Relaxed crystal structures

Ba3Y2O6 (I4/mmm), relaxed in r2SCAN:
{"group": "I4/mmm", "cell": {"a": 4.374, "c": 21.472}, "sites": [["Ba", "2a", 0, 0, 0], ["Ba", "4e", 0, 0, 0.1827], ["Y", "4e", 0, 0, 0.3987], ["O", "4e", 0, 0, 0.3001], ["O", "8g", 0, 0.5, 0.0826]]}

NaBa3BiO6 (R-3c), relaxed in r2SCAN:
{"group": "R-3c", "cell": {"a": 10.431, "c": 12.12}, "sites": [["Na", "6a", 0, 0, 0.25], ["Ba", "18e", 0.3503, 0, 0.25], ["Bi", "6b", 0, 0, 0], ["O", "36f", 0.0211, 0.1752, 0.3972]]}

Ba2Cd(BO3)2 (C2/m), relaxed in r2SCAN:
{"group": "C2/m", "cell": {"a": 9.696, "b": 5.374, "c": 6.566, "beta": 118.64}, "sites": [["Ba", "4i", 0.2105, 0, 0.6872], ["Cd", "2a", 0, 0, 0], ["B", "4i", 0.4397, 0, 0.2408], ["O", "4i", 0.2816, 0, 0.1726], ["O", "8j", 0.0214, 0.2779, 0.274]]}
